Relaxed point defects in GaAlLa2O6 (R-3)

Each is one defect in a periodic cell, named by the atoms that it adds and removes. Nearby atoms may have rearranged, and its site needn't be the most stable one. Unless it was free, the lattice is the bulk crystal's, which may come from another functional.

One O vacancy (Al8Ga8La16O47), relaxed in r2SCAN:
79
Lattice="-5.4493 3.1461 8.8224 -5.4493 -3.1461 -8.8224 0 0 26.4672" pbc="T T T"
Ga -8.169 -1.569 -4.399
Ga -2.729 -1.568 -4.389
O -6.656 -2.152 -3.272
O -5.177 -1.596 -1.12
Ga -5.452 0.006 0.02
La -5.433 -3.124 1.085
O -6.704 -1.028 1.129
O -9.37 -0.568 1.11
O -3.923 -0.578 1.125
Al -8.185 -1.561 2.204
O -4.142 -2.091 3.304
La -5.456 -0.052 3.346
La -10.883 -0.006 3.346
O -7.949 0.014 3.268
O -2.428 -0.002 3.284
La -8.097 -1.597 5.501
O -5.664 -1.564 5.54
La -2.772 -1.595 5.507
O -9.435 0.524 5.526
O -3.98 0.548 5.535
O -6.66 0.964 5.534
Al -5.44 -0.023 6.619
La -5.459 -3.135 7.667
O -4.222 -0.998 7.711
O -6.902 -0.581 7.71
O -1.445 -0.546 7.746
O -5.2 1.529 7.705
La -8.159 1.553 7.729
La -2.732 1.556 7.734
Ga -8.176 -1.569 8.848
Ga -5.449 3.137 8.832
O -8.409 0.045 9.941
La -5.452 -0.013 9.934
O -6.67 -2.155 9.974
O -2.994 0.033 9.955
O -6.686 2.112 9.961
Al -8.152 1.58 11.034
O -5.191 -1.605 12.131
La -2.734 -1.549 12.149
O -6.957 0.57 12.128
O -1.548 0.638 12.142
O -4.202 1.037 12.12
La -8.141 -1.576 12.158
Ga -5.445 0.004 13.253
O -6.686 -1.047 14.384
O -9.343 -0.602 14.389
O -3.925 -0.564 14.37
O -5.734 1.593 14.378
Al -5.446 3.133 15.448
O -4.217 -2.123 16.524
La -5.441 0.01 16.521
O -4.239 2.152 16.548
O -7.883 -0.036 16.567
O -2.509 -0.049 16.593
Ga -8.167 1.572 17.667
La -2.706 -1.562 18.761
O -5.706 -1.549 18.783
O -9.43 0.549 18.78
O -4.011 0.629 18.884
O -6.642 1.034 18.853
Al -5.476 -0.064 19.827
O -4.271 -0.892 20.999
O -6.883 -0.484 20.988
O -1.467 -0.537 20.965
Ga -5.404 2.889 21.883
O -8.44 0.023 23.197
La -5.458 -0.014 23.213
O -2.971 0.004 23.226
O -6.726 2.131 23.245
Al -8.19 1.561 24.287
Al -2.71 1.558 24.291
O -6.988 0.566 25.382
O -1.53 0.563 25.385
O -4.197 1.041 25.375
O -5.716 1.6 27.611
La -2.755 1.564 27.574
Al -5.444 3.138 28.685
O -4.235 2.14 29.767
La -5.445 3.122 31.99
